Relaxed point defects in AsNMg3 (Pnma)

Each is one defect in a periodic cell, named by the atoms that it adds and removes. Nearby atoms may have rearranged, and its site needn't be the most stable one. Unless it was free, the lattice is the bulk crystal's, which may come from another functional.

One N vacancy (As16Mg48N15), relaxed in r2SCAN:
79
Lattice="11.8859 0 0 -5.943 -8.4021 -5.9628 0 16.8041 0" pbc="T T T"
As 5.943 -6.33 -5.889
As 5.942 -2.108 -5.925
N -2.985 -0.003 -5.949
N 2.985 -0.003 -5.949
As 5.943 2.108 -5.942
As 5.942 6.336 -5.872
Mg -2.829 -6.298 -5.778
Mg 2.838 -6.298 -5.767
Mg -2.842 2.1 -5.77
Mg 2.851 2.1 -5.76
Mg -4.454 -4.148 -4.469
Mg 4.454 -4.133 -4.467
Mg -1.487 -3.966 -4.479
Mg 1.485 -3.965 -4.481
Mg -1.497 -0.233 -4.458
Mg 1.495 -0.234 -4.459
Mg 4.46 -0.063 -4.471
Mg 7.425 -0.046 -4.472
Mg -4.463 4.228 -4.484
Mg 4.46 4.243 -4.482
Mg -1.504 4.434 -4.459
Mg 1.501 4.435 -4.462
Mg -1.483 8.178 -4.473
Mg 1.481 8.177 -4.475
Mg -4.423 8.372 -4.513
Mg 4.421 8.36 -4.511
Mg 0.001 2.095 -3.308
Mg 0.001 10.497 -3.289
Mg 5.931 2.094 -3.055
N 0 -4.202 -2.983
N 5.943 -4.178 -2.977
As -2.969 -2.108 -2.98
As 2.968 -2.108 -2.977
N 0 0 -2.981
N 5.943 0 -2.981
As -2.968 2.108 -2.986
As 2.969 2.108 -2.982
N 0 4.202 -2.98
N 5.943 4.178 -2.986
As 3.025 6.332 -2.98
As 8.86 6.332 -2.983
N 0 8.402 -2.981
As 3.025 10.472 -2.98
As 8.861 10.472 -2.983
Mg 5.934 10.558 -3.032
Mg 5.955 -2.094 -2.908
Mg 5.952 6.246 -2.931
Mg -0.001 -2.095 -2.655
Mg -0.001 6.307 -2.674
Mg 4.461 0.046 -1.491
Mg 7.426 0.063 -1.492
Mg -1.495 0.234 -1.503
Mg 1.497 0.233 -1.505
Mg 1.487 3.966 -1.484
Mg 10.401 3.965 -1.482
Mg 4.454 4.148 -1.494
Mg 7.432 4.133 -1.495
Mg 4.423 8.432 -1.45
Mg 7.465 8.444 -1.452
Mg -1.481 8.628 -1.488
Mg 1.483 8.627 -1.49
Mg 1.504 12.37 -1.503
Mg 10.385 12.369 -1.501
Mg 4.463 12.576 -1.479
Mg 7.425 12.561 -1.48
Mg 2.829 6.298 -0.185
Mg 9.048 6.298 -0.196
Mg 2.842 14.704 -0.193
Mg 9.035 14.705 -0.203
As 5.943 6.33 -0.074
As 5.944 10.468 -0.091
N 2.985 0.003 -0.014
N 8.901 0.003 -0.014
As 5.944 2.108 -0.038
N 2.971 4.201 0
N 8.914 4.201 0
N 2.971 12.603 0
N 8.914 12.603 0
As 5.943 14.696 -0.02
